Relaxed structures from a DFT study of SiH3 adsorbed on Ni(111)

They can include metastable forms and reference structures, such as a clean host or a free molecule. Learned potentials proposed many of the starting structures, and made any amorphous part.

A slab (H3Ni64Si, net moment 38.9 μB), relaxed in rev-vdW-DF2 with the first 32 atoms held:
68
Lattice="9.8909 0 0 -4.9455 8.5658 0 0 0 22.5" pbc="T T F"
Ni 0 0 6
Ni 2.473 0 6
Ni 4.946 0 6
Ni 7.418 0 6
Ni -1.236 2.141 6
Ni 1.236 2.141 6
Ni 3.709 2.141 6
Ni 6.182 2.141 6
Ni -2.473 4.283 6
Ni 0 4.283 6
Ni 2.473 4.283 6
Ni 4.946 4.283 6
Ni -3.709 6.424 6
Ni -1.236 6.424 6
Ni 1.236 6.424 6
Ni 3.709 6.424 6
Ni 0 1.428 8.019
Ni 2.473 1.428 8.019
Ni 4.946 1.428 8.019
Ni 7.418 1.428 8.019
Ni -1.236 3.569 8.019
Ni 1.236 3.569 8.019
Ni 3.709 3.569 8.019
Ni 6.182 3.569 8.019
Ni -2.473 5.71 8.019
Ni 0 5.71 8.019
Ni 2.473 5.71 8.019
Ni 4.946 5.71 8.019
Ni -3.709 7.852 8.019
Ni -1.236 7.852 8.019
Ni 1.236 7.852 8.019
Ni 3.709 7.852 8.019
Ni 1.24 0.712 10.028
Ni 3.717 0.712 10.03
Ni 6.189 0.723 10.045
Ni 8.657 0.711 10.021
Ni 4.959 2.849 10.04
Ni 0.004 2.854 10.021
Ni 2.481 2.853 10.031
Ni -1.241 4.986 10.045
Ni 1.234 4.992 10.031
Ni 3.717 4.992 10.028
Ni 6.194 4.988 10.04
Ni -2.467 7.132 10.03
Ni 0.005 7.135 10.029
Ni 2.475 7.142 10.031
Ni 4.952 7.133 10.031
Ni 7.419 2.855 10.052
Ni -1.162 2.099 12.032
Ni 1.255 2.135 12.028
Ni 3.688 2.136 12.029
Ni 0.028 4.275 12.031
Ni 2.472 4.284 12.027
Ni 4.915 4.301 12.015
Ni -3.715 6.446 12.029
Ni -1.216 6.444 12.026
Ni 1.244 6.42 12.028
Ni 3.708 6.424 12.027
Ni -0.006 8.539 12.026
Ni 2.493 8.545 12.031
Ni -4.931 8.553 12.028
Ni -2.47 8.564 12.029
Ni 6.125 2.099 12.119
Ni -2.464 4.354 12.119
H 5.897 2.17 13.669
Si 7.518 2.798 13.715
H 7.251 4.514 13.669
H 7.705 2.689 15.191

A slab (H3Ni64Si, net moment 38.7 μB), relaxed in rev-vdW-DF2 with the first 32 atoms held:
68
Lattice="9.8909 0 0 -4.9455 8.5658 0 0 0 22.5" pbc="T T F"
Ni 0 0 6
Ni 2.473 0 6
Ni 4.946 0 6
Ni 7.418 0 6
Ni -1.236 2.141 6
Ni 1.236 2.141 6
Ni 3.709 2.141 6
Ni 6.182 2.141 6
Ni -2.473 4.283 6
Ni 0 4.283 6
Ni 2.473 4.283 6
Ni 4.946 4.283 6
Ni -3.709 6.424 6
Ni -1.236 6.424 6
Ni 1.236 6.424 6
Ni 3.709 6.424 6
Ni 0 1.428 8.019
Ni 2.473 1.428 8.019
Ni 4.946 1.428 8.019
Ni 7.418 1.428 8.019
Ni -1.236 3.569 8.019
Ni 1.236 3.569 8.019
Ni 3.709 3.569 8.019
Ni 6.182 3.569 8.019
Ni -2.473 5.71 8.019
Ni 0 5.71 8.019
Ni 2.473 5.71 8.019
Ni 4.946 5.71 8.019
Ni -3.709 7.852 8.019
Ni -1.236 7.852 8.019
Ni 1.236 7.852 8.019
Ni 3.709 7.852 8.019
Ni 1.244 0.709 10.028
Ni 3.722 0.704 10.04
Ni 6.179 0.701 10.043
Ni 8.662 0.71 10.013
Ni 4.953 2.847 10.036
Ni 7.42 2.844 10.031
Ni 0.005 2.854 10.028
Ni 2.478 2.852 10.027
Ni -1.228 4.995 10.03
Ni 1.241 5.003 10.041
Ni 3.712 4.996 10.036
Ni 6.187 4.992 10.029
Ni -2.464 7.135 10.03
Ni 2.468 7.13 10.043
Ni 4.944 7.135 10.03
Ni 0.011 7.138 10.051
Ni 7.483 0.027 12.03
Ni -1.223 2.139 12.023
Ni 1.237 2.134 12.027
Ni 3.698 2.157 12.025
Ni 6.196 2.155 12.039
Ni -0.005 4.253 12.028
Ni 2.491 4.252 12.027
Ni 4.955 4.278 12.03
Ni 7.419 4.271 12.027
Ni -1.268 6.398 12.019
Ni 3.738 6.415 12.039
Ni 6.181 6.415 12.025
Ni -4.932 8.565 12.022
Ni -2.495 8.564 12.027
Ni 4.887 0.035 12.12
Ni 1.247 6.342 12.121
H 1.084 6.183 13.672
Si 1.338 7.9 13.719
H -0.277 8.526 13.671
H 1.527 8.011 15.194
